Relaxed point defects in Sm2MgPdO6 (P21/c)

Each is one defect in a periodic cell, named by the atoms that it adds and removes. Nearby atoms may have rearranged, and its site needn't be the most stable one. Unless it was free, the lattice is the bulk crystal's, which may come from another functional.

Sm in place of one O atom (Mg8O47Pd8Sm17, charge +1), loosely relaxed in r2SCAN:
80
Lattice="-10.778 0 0.0079 -5.356 5.6658 7.7278 5.356 5.6658 -7.7278" pbc="T T T"
Sm 2.268 5.435 -5.862
O -0.347 5.9 -5.774
O -6.14 6.185 -5.751
Sm -2.565 5.369 -5.62
O -4.501 4.087 -4.529
O -3.88 6.94 -4.428
O 1.023 3.998 -4.298
O 1.581 6.847 -4.211
Mg -8.03 2.898 -3.908
Pd -5.437 5.81 -3.861
Pd 0.02 5.699 -3.828
Mg 2.583 8.507 -3.791
O -1.658 4.591 -3.509
O -7.042 4.649 -3.417
O -1.014 7.339 -3.38
O -6.455 7.419 -3.318
Sm -0.108 3.162 -2.179
O -4.676 5.628 -2.059
O -3.351 2.644 -2.041
O -8.671 2.46 -1.943
Sm -5.568 3.389 -1.929
O 0.492 5.426 -1.92
Sm -2.435 6.108 -1.857
O -8.689 8.431 -1.891
O -3.046 8.442 -1.911
Sm -8.053 6.135 -1.762
Sm -5.279 8.801 -1.84
Sm -0.103 8.983 -1.846
O -1.287 1.653 -0.787
O -1.674 4.46 -0.494
O -6.885 4.788 -0.43
O -6.237 2.059 -0.299
O -1.003 7.427 -0.3
O -6.383 7.571 -0.315
O -1.611 10.303 -0.268
Pd -2.759 2.839 -0.154
Mg -5.563 0.226 -0.074
Mg -5.298 5.836 -0.146
O -7.57 11.143 -0.143
Sm -10.235 0.707 -0.043
Pd -8.114 2.655 0.023
Mg -10.688 5.089 0.043
Pd -2.606 8.594 0.03
Pd -8.071 8.679 0.005
O -3.791 1.198 0.269
O -10.07 3.158 0.31
O -4.252 4.075 0.27
O -3.655 6.909 0.293
O -4.337 9.691 0.34
O -9.163 6.177 0.415
O -9.858 9.66 0.434
Sm -10.298 7.575 1.66
Mg -11.248 10.002 1.716
Sm -5.195 2.589 1.826
O -2.4 2.985 1.845
Sm -2.854 5.317 1.791
O -7.466 2.919 1.938
Sm -7.808 5.161 1.852
O -11.291 5.468 1.934
O -5.672 5.835 1.865
Sm -5.344 8.164 1.866
O -7.557 8.767 1.94
O -1.971 8.831 1.913
Sm -10.98 2.872 2.392
O -3.668 6.857 3.343
O -4.218 4.113 3.416
O -9.041 6.702 3.411
O -9.509 4.061 3.596
Mg -7.956 2.822 3.842
Pd -5.273 5.733 3.792
Mg -8.16 8.535 3.812
Pd -10.678 5.626 3.852
O -6.41 7.378 4.059
O -12.165 4.331 4.178
O -6.839 4.565 4.237
O -11.725 7.332 4.18
Sm -13.185 5.978 5.452
O -4.719 5.561 5.671
Sm -8.045 5.98 5.701
O -10.345 5.475 5.796

Sm in place of one O atom (Mg8O47Pd8Sm17, charge +3), loosely relaxed in r2SCAN:
80
Lattice="-10.778 0 0.0079 -5.356 5.6658 7.7278 5.356 5.6658 -7.7278" pbc="T T T"
Sm 2.311 5.464 -5.786
O -0.389 5.894 -5.78
O -6.066 6.214 -5.79
Sm -2.601 5.355 -5.654
O -4.528 4.076 -4.572
O 1.023 4.024 -4.256
O -3.835 6.874 -4.329
O 1.563 6.884 -4.192
Mg 2.705 2.87 -3.908
Pd -5.449 5.777 -3.879
Pd -0.002 5.734 -3.837
O -1.701 4.635 -3.558
O -7.06 4.602 -3.421
O -1.037 7.357 -3.407
O -6.444 7.411 -3.349
Sm -0.164 3.336 -2.101
O -3.37 2.682 -2.028
O -4.81 5.564 -2.027
Sm -5.598 3.304 -1.877
O 0.539 5.547 -1.936
Sm -7.979 6.114 -1.871
Sm -2.598 6.122 -1.92
O -8.632 8.411 -1.869
O -3.079 8.433 -1.887
Sm -0.093 8.895 -1.871
O -8.878 2.285 -1.85
Sm -5.336 8.824 -1.826
O -1.29 1.767 -0.716
O -6.497 1.649 -0.504
O -1.714 4.561 -0.486
O -7.013 4.702 -0.403
O -6.446 7.524 -0.305
O -7.118 10.276 -0.321
O -1.527 10.275 -0.303
Sm -10.295 0.757 -0.222
O -0.98 7.41 -0.239
Pd -2.795 2.894 -0.135
Mg -5.383 5.774 -0.082
Mg -5.398 0.063 -0.041
Pd -8.185 2.576 0.029
Mg -10.751 5.519 -0.023
Pd -8.091 8.579 0.037
Pd -2.596 8.582 0.043
O -3.806 1.249 0.33
O -9.938 3.561 0.334
O -4.362 4.029 0.283
O -3.718 6.928 0.31
O -9.064 6.753 0.402
O -4.259 9.689 0.396
O -9.69 9.765 0.418
Mg -11.253 10.079 1.469
O -2.359 3.02 1.838
Sm -7.944 5.173 1.799
Sm -2.831 5.323 1.781
Sm -5.237 2.573 1.886
O -7.486 2.899 1.902
O -11.219 5.534 1.942
O -5.805 5.864 1.9
Sm -5.306 8.157 1.916
O -7.55 8.745 1.938
O -1.927 8.872 1.928
Sm -10.477 7.698 1.973
Sm -10.929 2.885 2.288
O -3.645 6.835 3.33
O -4.226 4.094 3.355
O -9.012 6.701 3.452
O -9.503 4.048 3.568
Mg -7.964 2.836 3.839
Pd -5.263 5.712 3.795
Mg -8.102 8.518 3.836
Mg -2.737 2.876 3.915
Pd -10.635 5.604 3.87
O -12.145 4.348 4.167
O -6.834 4.55 4.228
O -11.711 7.327 4.174
O -6.365 7.391 4.169
Sm -13.078 5.952 5.541
O -4.611 5.394 5.629
Sm -7.976 6.006 5.677
O -10.229 5.464 5.783

Sm in place of one O atom (Mg8O47Pd8Sm17, charge +5), loosely relaxed in r2SCAN:
80
Lattice="-10.778 0 0.0079 -5.356 5.6658 7.7278 5.356 5.6658 -7.7278" pbc="T T T"
Sm 2.282 5.453 -5.804
O -0.386 5.913 -5.785
O -6.115 6.202 -5.783
Sm -2.575 5.258 -5.618
O -4.545 4.04 -4.518
O -3.866 6.894 -4.498
O 1.015 4.013 -4.243
O 1.581 6.858 -4.152
Mg 2.707 2.884 -3.917
Pd -5.456 5.789 -3.901
Pd -0.008 5.729 -3.841
O -1.701 4.618 -3.554
O -7.046 4.608 -3.413
O -6.441 7.426 -3.381
O -1.053 7.352 -3.434
Sm -0.203 3.315 -2.108
O -3.258 2.681 -2.025
Sm -5.455 3.264 -2.017
O -4.83 5.568 -2.032
O 0.52 5.529 -1.942
Sm -8.027 6.146 -1.941
Sm -2.578 6.105 -1.889
O -8.66 8.419 -1.867
O -3.073 8.412 -1.908
Sm -0.126 8.9 -1.884
O -8.848 2.317 -1.771
Sm -5.319 8.807 -1.828
O -6.496 1.735 -0.556
O -1.215 1.777 -0.618
O -1.676 4.54 -0.457
O -7.077 4.557 -0.404
O -6.491 7.447 -0.35
O -0.993 7.398 -0.255
O -7.205 10.335 -0.282
O -1.526 10.277 -0.291
Sm -10.274 0.689 -0.163
Pd -8.032 2.887 -0.069
Pd -2.77 2.889 -0.114
Mg -5.358 5.745 -0.081
Mg -5.434 0.085 -0.045
Mg -10.725 5.526 -0.022
Pd -8.109 8.555 0.036
Pd -2.606 8.575 0.031
O -3.803 1.245 0.305
O -4.348 4.022 0.254
O -3.717 6.926 0.306
O -9.807 3.649 0.364
O -9.046 6.737 0.404
O -4.286 9.677 0.37
O -9.718 9.719 0.459
Mg -11.287 10.061 1.511
O -7.426 3.033 1.833
Sm -2.828 5.336 1.793
Sm -5.183 2.586 1.898
O -2.413 3.02 1.854
O -11.218 5.519 1.943
O -5.774 5.851 1.886
Sm -5.279 8.146 1.912
O -7.541 8.664 1.934
O -1.961 8.851 1.922
Sm -7.952 5.29 1.962
Sm -10.507 7.688 1.957
Sm -10.97 2.905 2.282
O -4.227 4.099 3.393
O -3.642 6.826 3.383
O -9.051 6.719 3.5
O -9.522 4.036 3.583
Mg -7.979 2.818 3.797
Pd -5.273 5.71 3.802
Mg -8.075 8.472 3.826
Mg -2.745 2.882 3.921
Pd -10.651 5.597 3.876
O -12.151 4.337 4.157
O -6.866 4.57 4.22
O -11.727 7.319 4.151
O -6.376 7.365 4.172
Sm -13.096 5.929 5.493
O -4.658 5.453 5.649
Sm -7.98 5.999 5.741
O -10.258 5.47 5.79

Sm in place of one O atom (Mg8O47Pd8Sm17, charge -1), loosely relaxed in r2SCAN:
80
Lattice="-10.778 0 0.0079 -5.356 5.6658 7.7278 5.356 5.6658 -7.7278" pbc="T T T"
Mg -5.443 5.681 -7.663
Sm -2.746 4.836 -6.161
O -0.506 5.913 -5.876
Sm 2.478 5.309 -5.796
O -6.078 5.826 -5.757
Pd -2.379 7.248 -5.541
O -4.365 4.02 -4.34
O 0.904 4.049 -4.321
O 1.589 6.834 -4.289
O -3.918 6.979 -4.131
Mg -2.764 2.876 -3.89
Pd -5.414 5.684 -3.863
Pd -0.069 5.75 -3.94
Mg 2.532 2.877 -3.823
Mg -8.127 8.536 -3.8
O -1.706 4.61 -3.655
O -7.109 4.494 -3.619
O -6.462 7.388 -3.489
O -1.053 7.462 -3.486
Sm -0.295 3.279 -2.105
Sm -2.56 6.179 -2.063
O -8.927 2.697 -2.001
Sm -5.38 3.219 -2.034
O -4.66 5.5 -2.047
O 0.368 5.566 -2.011
Sm -8.083 5.918 -2.01
O -3.295 8.44 -1.956
O -3.066 2.746 -1.922
O -8.704 8.191 -1.929
Sm -0.066 8.943 -1.893
Sm -5.631 8.93 -1.835
O -6.733 4.543 -0.834
O -6.382 1.807 -0.554
O -6.965 10.362 -0.46
O -1.611 4.568 -0.436
O -6.518 7.289 -0.421
O -1.106 7.472 -0.417
O -0.922 1.873 -0.296
O -1.709 10.279 -0.304
Mg -5.328 5.693 -0.161
Mg -5.375 0.17 -0.122
Pd -2.757 8.576 -0.061
Pd -2.617 2.917 0.006
Mg -0.14 5.787 -0.009
Pd -8.258 8.18 0.006
Sm -8.152 3.115 0.057
O -9.141 5.164 0.252
O -3.74 6.886 0.285
O -4.381 9.672 0.287
O -3.655 1.216 0.351
O -4.224 4.04 0.369
O -9.861 9.427 0.362
O -9.159 0.998 0.51
Sm -5.208 8.13 1.84
Sm -5.128 2.597 1.913
O -2.207 3.097 1.949
Sm -2.864 5.379 1.909
O -5.672 5.902 1.915
O -11.426 6.041 1.924
O -7.547 8.254 1.912
O -2.433 8.668 1.908
Sm -10.998 8.336 2.039
Sm -10.809 2.387 2.106
O -7.13 3.68 2.068
Sm -7.976 5.789 2.071
O -9.709 4.177 3.227
O -3.767 6.828 3.434
O -4.29 4.06 3.526
O -9.338 6.992 3.453
Pd -10.815 5.742 3.815
Mg -8.103 3.248 3.942
Pd -5.333 5.716 3.907
O -6.496 7.324 4.228
O -12.369 4.546 4.295
O -11.907 7.398 4.264
O -6.943 4.69 4.482
O -10.123 5.505 5.673
O -4.814 5.547 5.84
Sm -13.344 6.128 5.811
Sm -7.949 6.117 5.911

Sm in place of one O atom (Mg8O47Pd8Sm17, charge +2, atomic moments summing to 1 μB), loosely relaxed in r2SCAN:
80
Lattice="-10.778 0 0.0079 -5.356 5.6658 7.7278 5.356 5.6658 -7.7278" pbc="T T T"
Sm 2.287 5.452 -5.798
O -0.369 5.915 -5.77
O -6.124 6.212 -5.771
Sm -2.576 5.328 -5.686
O -4.533 4.074 -4.568
O -3.858 6.898 -4.414
O 1.015 4.018 -4.277
O 1.567 6.878 -4.194
Mg -8.059 2.879 -3.905
Mg -2.773 2.862 -3.899
Pd -5.446 5.793 -3.88
Pd 0.002 5.73 -3.832
Mg 2.603 8.538 -3.79
O -1.693 4.628 -3.554
O -7.061 4.63 -3.421
O -1.027 7.361 -3.387
O -6.441 7.421 -3.329
Sm -0.148 3.272 -2.142
O -4.746 5.587 -2.051
O -3.361 2.668 -2.033
O -8.776 2.385 -1.91
Sm -5.578 3.346 -1.921
O 0.514 5.495 -1.929
Sm -2.527 6.126 -1.897
O -8.662 8.406 -1.876
O -3.085 8.441 -1.899
Sm -8.016 6.121 -1.819
Sm -5.334 8.837 -1.805
Sm -0.088 8.945 -1.847
O -1.306 1.716 -0.765
O -6.399 1.8 -0.472
O -1.7 4.521 -0.5
O -6.959 4.72 -0.41
O -0.993 7.406 -0.265
O -6.411 7.527 -0.304
O -1.567 10.289 -0.276
O -7.179 10.551 -0.246
Mg -5.413 0.125 -0.052
Sm -10.301 0.778 -0.127
Pd -2.781 2.878 -0.143
Mg -5.346 5.796 -0.116
Pd -8.155 2.602 0.006
Mg -10.733 5.351 0.008
Pd -8.104 8.6 0.033
Pd -2.602 8.584 0.037
O -3.794 1.242 0.329
O -10.034 3.333 0.305
O -4.321 4.045 0.275
O -3.689 6.916 0.301
O -9.139 6.466 0.42
O -9.771 9.741 0.424
O -4.288 9.691 0.378
Mg -11.268 10.062 1.551
O -2.379 3.016 1.844
Sm -7.88 5.18 1.821
Sm -2.851 5.324 1.794
Sm -5.224 2.586 1.86
O -7.481 2.907 1.899
O -11.268 5.493 1.95
O -5.738 5.842 1.892
Sm -10.426 7.646 1.862
Sm -5.325 8.152 1.892
O -7.563 8.726 1.948
O -1.941 8.845 1.922
Sm -10.957 2.888 2.356
O -3.657 6.853 3.331
O -4.226 4.098 3.383
O -9.022 6.7 3.436
O -9.498 4.057 3.582
Mg -7.963 2.824 3.832
Pd -5.254 5.722 3.806
Pd -10.649 5.613 3.866
O -6.383 7.384 4.125
O -12.16 4.356 4.203
O -6.822 4.55 4.236
O -11.702 7.337 4.155
Sm -13.07 6.004 5.567
O -4.63 5.479 5.665
Sm -7.989 5.989 5.671
O -10.243 5.486 5.781

Sm in place of one O atom (Mg8O47Pd8Sm17, charge +4, atomic moments summing to 0.9 μB), loosely relaxed in r2SCAN:
80
Lattice="-10.778 0 0.0079 -5.356 5.6658 7.7278 5.356 5.6658 -7.7278" pbc="T T T"
Sm 2.292 5.456 -5.798
O -0.382 5.907 -5.785
O -6.097 6.212 -5.794
Sm -2.582 5.296 -5.628
O -4.539 4.056 -4.54
O -3.859 6.891 -4.44
O 1.016 4.016 -4.253
O 1.575 6.866 -4.166
Mg 2.703 2.882 -3.913
Pd -5.456 5.788 -3.898
Pd -0.006 5.73 -3.839
O -1.702 4.624 -3.557
O -7.052 4.607 -3.423
O -1.05 7.347 -3.413
O -6.448 7.421 -3.37
Sm -0.178 3.325 -2.105
O -3.297 2.683 -2.026
Sm -5.513 3.282 -1.965
O -4.823 5.575 -2.033
O 0.527 5.538 -1.94
Sm -8.009 6.13 -1.914
Sm -2.584 6.105 -1.894
O -8.654 8.413 -1.867
O -3.075 8.411 -1.899
Sm -0.118 8.899 -1.877
O -8.869 2.304 -1.807
Sm -5.322 8.808 -1.833
O -1.229 1.772 -0.65
O -6.484 1.695 -0.543
O -1.686 4.547 -0.462
O -7.051 4.609 -0.418
O -6.477 7.478 -0.336
O -7.181 10.32 -0.293
O -1.535 10.272 -0.298
Sm -10.248 0.739 -0.191
O -0.989 7.402 -0.245
Pd -2.774 2.889 -0.123
Mg -5.379 5.747 -0.082
Mg -5.42 0.075 -0.047
Pd -8.084 2.759 -0.017
Mg -10.726 5.52 -0.018
Pd -8.105 8.567 0.036
Pd -2.606 8.575 0.037
O -3.794 1.239 0.305
O -4.348 4.023 0.258
O -3.722 6.922 0.311
O -9.844 3.641 0.378
O -9.052 6.746 0.403
O -9.708 9.742 0.44
O -4.281 9.677 0.379
Mg -11.275 10.076 1.486
O -2.399 3.02 1.849
Sm -2.832 5.332 1.79
Sm -5.202 2.583 1.886
O -7.436 2.978 1.877
Sm -7.962 5.227 1.897
O -11.224 5.532 1.946
O -5.795 5.851 1.892
Sm -5.293 8.143 1.911
O -7.546 8.697 1.936
O -1.947 8.863 1.924
Sm -10.494 7.696 1.964
Sm -10.958 2.9 2.277
O -4.234 4.096 3.378
O -3.643 6.828 3.363
O -9.033 6.707 3.477
O -9.521 4.034 3.582
Mg -7.971 2.82 3.815
Pd -5.273 5.71 3.801
Mg -8.083 8.486 3.83
Mg -2.746 2.882 3.921
Pd -10.645 5.599 3.874
O -12.154 4.346 4.16
O -6.858 4.565 4.228
O -11.717 7.325 4.158
O -6.369 7.378 4.174
Sm -13.087 5.95 5.512
O -4.643 5.424 5.644
Sm -7.975 6.005 5.723
O -10.241 5.46 5.786

Sm in place of one Mg atom (Mg7O48Pd8Sm17, charge +1), loosely relaxed in r2SCAN:
80
Lattice="-10.778 0 0.0079 -5.356 5.6658 7.7278 5.356 5.6658 -7.7278" pbc="T T T"
Sm -5.421 5.665 -7.719
O -0.493 5.827 -5.778
Sm -2.71 5.286 -5.692
Sm 2.453 5.283 -5.749
O -6.109 5.954 -5.631
O -4.385 4.007 -4.267
O -3.821 6.805 -4.258
O 1.014 3.983 -4.238
O 1.585 6.809 -4.227
Mg -2.708 2.832 -3.859
Pd -0.014 5.672 -3.855
Mg -2.711 8.497 -3.861
Pd -5.436 5.689 -3.81
O -1.643 4.555 -3.49
O -1.086 7.317 -3.496
O -7.043 4.544 -3.429
O -6.452 7.365 -3.395
Sm -0.078 3.255 -1.972
Sm -0.087 8.748 -2.019
O -8.631 2.626 -1.89
O -3.271 2.675 -1.935
Sm -5.501 3.234 -1.924
O -4.846 5.483 -1.927
O 0.519 5.533 -1.943
Sm -7.995 6.044 -1.91
Sm -2.634 6.022 -1.927
O -8.618 8.314 -1.882
O -3.273 8.279 -1.921
Sm -5.495 8.857 -1.882
O -1.139 1.825 -0.483
O -1.772 10.103 -0.52
O -6.43 1.735 -0.378
O -7.042 4.539 -0.406
O -1.668 4.531 -0.415
O -6.437 7.368 -0.377
O -1.086 7.373 -0.405
O -7.053 10.174 -0.368
Mg -5.386 -0.001 0.004
Pd -8.043 2.865 0.022
Pd -2.727 2.87 -0.028
Mg -10.777 5.665 0.009
Mg -5.388 5.666 0.004
Pd -8.048 8.46 0.04
Pd -2.731 8.464 -0.015
O -3.716 1.153 0.376
O -9.691 3.953 0.411
O -4.34 3.963 0.383
O -9.11 6.801 0.428
O -3.737 6.795 0.42
O -4.338 9.599 0.389
O -8.991 1.216 0.512
O -9.633 9.509 0.499
Sm -5.279 2.472 1.89
O -7.502 3.048 1.929
O -2.161 3.017 1.894
Sm -8.139 5.306 1.936
Sm -2.782 5.286 1.92
O -5.929 5.85 1.936
Sm -5.273 8.099 1.933
O -7.503 8.655 1.946
O -2.139 8.707 1.897
Sm -10.696 2.585 2.027
O -11.295 5.797 1.953
Sm -10.692 8.075 1.982
O -4.325 3.967 3.402
O -3.732 6.79 3.437
O -9.691 4.011 3.504
O -9.131 6.774 3.5
Pd -5.34 5.644 3.818
Mg -13.457 2.834 3.874
Pd -10.761 5.658 3.865
Mg -13.453 8.497 3.872
O -12.361 4.522 4.239
O -11.788 7.347 4.248
O -6.956 4.527 4.26
O -6.391 7.323 4.28
O -4.666 5.378 5.639
Sm -8.062 6.043 5.7
O -10.28 5.502 5.787
Sm -13.227 6.048 5.764

Mg in place of one O atom (Mg9O47Pd8Sm16, charge +2), loosely relaxed in r2SCAN:
80
Lattice="-10.778 0 0.0079 -5.356 5.6658 7.7278 5.356 5.6658 -7.7278" pbc="T T T"
Mg -5.908 4.525 -6.079
O -0.471 5.858 -5.765
Sm -2.734 5.373 -5.742
Sm 2.191 5.367 -5.695
O -4.549 4.015 -4.499
O -3.832 6.848 -4.288
O 0.935 3.974 -4.242
O 1.499 6.881 -4.174
Pd -5.516 5.768 -4.015
Mg -2.729 2.85 -3.853
Mg 2.694 2.858 -3.887
Pd -0.077 5.701 -3.808
Mg -2.689 8.495 -3.825
O -7.152 4.659 -3.574
O -1.716 4.585 -3.464
O -6.475 7.435 -3.492
O -1.096 7.344 -3.396
Sm -0.113 3.25 -1.972
Sm -5.518 3.312 -1.952
O -8.648 2.642 -1.917
O -3.298 2.664 -1.942
O 0.523 5.52 -1.934
Sm -7.982 6.071 -1.925
Sm -2.724 6.058 -1.884
O -8.64 8.337 -1.879
Sm -5.459 8.813 -1.899
Sm -0.081 8.835 -1.902
O -4.884 5.529 -1.848
O -3.179 8.398 -1.833
O -6.469 1.734 -0.423
O -1.069 1.757 -0.406
O -7.055 4.494 -0.405
O -1.68 4.529 -0.419
O -7.087 10.206 -0.353
O -6.508 7.431 -0.337
O -1.007 7.425 -0.261
O -1.567 10.378 -0.141
Mg -5.426 0.032 -0.022
Pd -8.097 2.827 -0.001
Pd -2.71 2.852 -0.02
Mg -0.009 5.611 -0.032
Mg -5.389 5.683 0.016
Pd -8.125 8.535 0.036
Pd -2.621 8.576 0.084
O -3.777 1.201 0.388
O -9.686 3.957 0.41
O -4.294 3.978 0.406
O -9.083 6.771 0.411
O -3.688 6.91 0.431
O -9.82 9.683 0.435
O -9.168 1.173 0.488
O -4.303 9.649 0.454
Sm -5.293 2.53 1.908
O -7.534 2.979 1.923
O -2.168 2.953 1.892
Sm -8.107 5.228 1.934
Sm -2.79 5.271 1.913
O -5.917 5.845 1.93
Sm -5.358 8.122 1.932
O -7.601 8.703 1.948
Sm -10.673 2.579 1.991
O -11.266 5.613 1.968
Sm -10.503 7.726 1.986
O -1.931 8.858 1.954
O -4.298 4.031 3.389
O -3.73 6.83 3.391
O -9.675 3.962 3.523
O -9.072 6.696 3.522
Pd -5.334 5.677 3.83
Mg -2.694 2.87 3.876
Pd -10.728 5.593 3.902
O -11.749 7.327 4.223
O -12.352 4.521 4.268
O -6.922 4.536 4.326
O -6.41 7.341 4.285
O -4.668 5.423 5.652
Sm -13.229 6.06 5.736
O -10.235 5.45 5.809
Sm -8.005 6.048 5.808
Mg -5.215 5.926 7.35

Mg in place of one O atom (Mg9O47Pd8Sm16, charge +4), loosely relaxed in r2SCAN:
80
Lattice="-10.778 0 0.0079 -5.356 5.6658 7.7278 5.356 5.6658 -7.7278" pbc="T T T"
Sm -2.656 5.169 -5.793
Sm 2.522 5.252 -5.844
O -0.459 5.821 -5.805
O -5.922 5.454 -5.74
O 1.064 3.999 -4.268
O 1.67 6.787 -4.288
O -3.68 6.628 -4.196
O -4.323 3.869 -4.143
Pd 0.04 5.671 -3.884
Mg -8.089 2.832 -3.8
Pd -5.351 5.5 -3.794
O -1.581 4.536 -3.509
O -6.363 7.256 -3.502
O -1.02 7.354 -3.529
O -6.933 4.416 -3.371
Sm -0.142 3.144 -2.06
O 0.596 5.443 -1.975
Sm -7.951 6.002 -2
Sm -2.607 6.069 -2.002
O -3.323 8.371 -2.03
Sm -0.055 8.908 -2.039
O -3.016 2.665 -1.87
Sm -5.293 3.105 -1.901
O -4.818 5.396 -1.918
O -8.598 8.291 -1.929
Sm -5.574 8.851 -1.895
O -8.676 2.648 -1.829
O -1.166 7.504 -0.593
O -6.486 7.312 -0.413
O -7.041 10.144 -0.375
O -1.688 10.229 -0.426
O -6.423 1.745 -0.308
O -1.311 4.481 -0.288
O -7.17 4.555 -0.286
Mg -0.011 6.098 -0.274
O -0.835 1.816 -0.171
Mg -5.387 5.66 -0.055
Pd -2.744 8.552 -0.099
Pd -8.02 2.797 0.033
Pd -8.084 8.443 -0.011
Mg -10.751 11.242 -0.025
Pd -2.548 2.843 0.052
O -3.689 1.22 0.341
O -3.743 6.86 0.291
O -4.338 9.646 0.33
O -4.23 3.943 0.378
O -9.141 6.784 0.441
O -9.663 9.582 0.376
O -9.028 1.072 0.468
Mg -11.301 4.328 1.53
Sm -5.274 2.457 1.94
O -7.513 3.099 1.91
O -5.681 5.844 1.927
O -11.512 6.112 1.93
Sm -5.225 8.182 1.895
O -7.5 8.55 1.903
O -2.271 8.648 1.864
O -1.959 3.116 1.956
Sm -3.074 5.424 1.97
Sm -7.935 5.511 2.011
Sm -10.762 8.321 1.959
Sm -10.569 1.891 2.101
O -9.863 4.072 2.897
O -4.326 3.98 3.477
O -9.192 6.826 3.491
O -3.794 6.845 3.563
Mg -13.413 2.84 3.85
Mg -8.038 2.837 3.799
Pd -10.822 5.73 3.821
Pd -5.367 5.669 3.884
Mg -8.031 8.458 3.853
O -7.021 4.561 4.198
O -6.452 7.278 4.231
O -12.387 4.557 4.265
O -11.828 7.32 4.41
O -10.233 5.475 5.712
O -4.864 5.522 5.781
Sm -13.387 6.004 5.818
Sm -8.002 5.997 5.771
Mg -10.73 5.644 7.695

Mg in place of one O atom (Mg9O47Pd8Sm16, charge -2, atomic moments summing to 1.9 μB), loosely relaxed in r2SCAN:
80
Lattice="-10.778 0 0.0079 -5.356 5.6658 7.7278 5.356 5.6658 -7.7278" pbc="T T T"
Sm -2.648 5.128 -5.949
O -0.5 5.822 -5.861
Sm 2.483 5.271 -5.834
O -5.975 5.465 -5.727
O 1.588 6.904 -4.453
O 1.008 4.047 -4.293
O -3.681 6.604 -4.239
O -4.318 3.928 -4.137
Pd -0.005 5.749 -3.954
Mg 2.598 2.911 -3.76
Pd -5.372 5.561 -3.792
O -1.587 4.566 -3.542
O -6.37 7.294 -3.505
O -1.07 7.392 -3.534
O -7.032 4.551 -3.401
O 0.519 5.62 -2.08
Sm 0.027 8.91 -2.085
Sm -0.185 3.293 -1.964
Sm -2.605 6.067 -2.025
O -3.416 8.313 -2.01
O -3.077 2.699 -1.917
O -4.805 5.493 -1.916
O -8.615 8.121 -1.933
O -8.797 2.809 -1.834
Sm -5.374 3.174 -1.847
Sm -5.728 8.892 -1.798
Sm -8.001 5.831 -1.748
O -1.198 7.583 -0.679
O -6.147 1.707 -0.432
O -1.322 4.683 -0.357
O -1.707 10.228 -0.423
O -6.976 10.385 -0.389
O -6.893 4.437 -0.306
Mg -0.069 6.197 -0.324
O -6.524 7.238 -0.315
O -0.858 1.771 -0.245
Pd -2.79 8.559 -0.11
Mg -5.329 5.657 -0.016
Mg -10.751 11.209 -0.021
Pd -8.231 2.881 0.114
Pd -2.509 2.87 0.084
Pd -8.23 8.252 0.061
O -3.598 1.011 0.329
O -3.73 6.857 0.334
O -4.14 4.007 0.423
O -9.347 5.356 0.362
O -9.804 9.466 0.404
O -4.418 9.569 0.356
O -9.114 1.029 0.472
Mg -10.859 4.508 1.363
Sm -5.317 2.455 1.74
O -11.532 6.19 1.91
Sm -5.269 8.138 1.93
O -7.533 8.511 1.948
O -2.345 8.669 1.873
Sm -10.578 1.955 2.046
O -7.467 3.036 1.954
O -1.712 3.306 1.985
Sm -7.919 5.37 2.023
Sm -2.919 5.39 1.982
O -5.675 5.837 1.963
Sm -10.887 8.381 2.136
O -9.734 3.911 2.942
O -4.304 3.973 3.444
O -9.178 6.813 3.4
O -3.763 6.863 3.523
Mg -13.38 2.825 3.846
Mg -8.116 2.868 3.811
Pd -10.801 5.715 3.869
Pd -5.308 5.68 3.907
Mg -8.057 8.453 3.857
O -6.979 4.568 4.27
O -6.382 7.329 4.285
O -12.423 4.586 4.41
O -11.888 7.557 4.376
O -10.052 5.33 5.705
O -4.747 5.485 5.8
Sm -7.953 6.083 5.838
Sm -13.241 6.22 5.927
Mg -10.638 5.683 7.624

Mg in place of one O atom (Mg9O47Pd8Sm16, charge +3, atomic moments summing to 0.8 μB), loosely relaxed in r2SCAN:
80
Lattice="-10.778 0 0.0079 -5.356 5.6658 7.7278 5.356 5.6658 -7.7278" pbc="T T T"
Sm -2.66 5.184 -5.805
Sm 2.529 5.259 -5.838
O -0.458 5.813 -5.806
O -5.923 5.457 -5.739
O 1.064 4.005 -4.283
O 1.661 6.797 -4.3
O -4.317 3.879 -4.15
O -3.683 6.628 -4.194
Pd 0.041 5.674 -3.889
Mg -8.093 2.833 -3.808
Pd -5.353 5.504 -3.794
O -1.577 4.534 -3.505
O -6.369 7.254 -3.503
O -1.027 7.354 -3.531
O -6.942 4.424 -3.378
Sm -0.11 3.151 -2.039
O 0.606 5.458 -1.983
Sm -7.935 5.991 -1.974
Sm -2.612 6.056 -2.006
O -3.329 8.352 -2.022
Sm -0.045 8.907 -2.047
O -8.685 2.666 -1.856
O -3.068 2.673 -1.862
Sm -5.367 3.112 -1.853
O -4.823 5.413 -1.915
O -8.59 8.279 -1.928
Sm -5.578 8.853 -1.909
O -1.167 7.497 -0.606
O -6.467 7.332 -0.401
O -7.038 10.14 -0.368
O -1.678 10.213 -0.438
O -6.388 1.691 -0.332
O -1.311 4.489 -0.296
O -7.134 4.564 -0.293
Mg -0.008 6.097 -0.283
O -0.868 1.786 -0.206
Pd -2.74 8.546 -0.097
Mg -5.385 5.663 -0.044
Pd -8.08 8.443 -0.007
Mg -10.749 11.234 -0.03
Pd -2.551 2.843 0.051
Pd -8.133 2.856 0.055
O -3.736 6.854 0.306
O -4.33 9.648 0.335
O -3.655 1.203 0.353
O -4.225 3.952 0.393
O -9.142 6.781 0.442
O -9.668 9.57 0.375
O -9.069 1.062 0.468
Mg -11.257 4.32 1.506
Sm -5.324 2.456 1.895
O -7.547 3.094 1.932
O -1.929 3.119 1.949
O -5.7 5.85 1.935
O -11.506 6.096 1.926
Sm -5.234 8.179 1.892
O -7.505 8.565 1.91
O -2.253 8.648 1.862
Sm -3.062 5.408 1.981
Sm -7.938 5.461 1.989
Sm -10.745 8.306 1.974
Sm -10.548 1.894 2.074
O -9.874 4.061 2.945
O -4.338 3.972 3.464
O -9.182 6.812 3.472
O -3.796 6.851 3.544
Mg -13.413 2.838 3.841
Mg -8.049 2.848 3.813
Pd -10.82 5.723 3.823
Pd -5.363 5.673 3.887
Mg -8.039 8.458 3.867
O -7.016 4.566 4.216
O -12.402 4.57 4.279
O -6.442 7.291 4.252
O -11.819 7.333 4.39
O -10.206 5.445 5.7
O -4.837 5.513 5.779
Sm -7.99 6.017 5.786
Sm -13.357 6.059 5.856
Mg -10.713 5.66 7.682
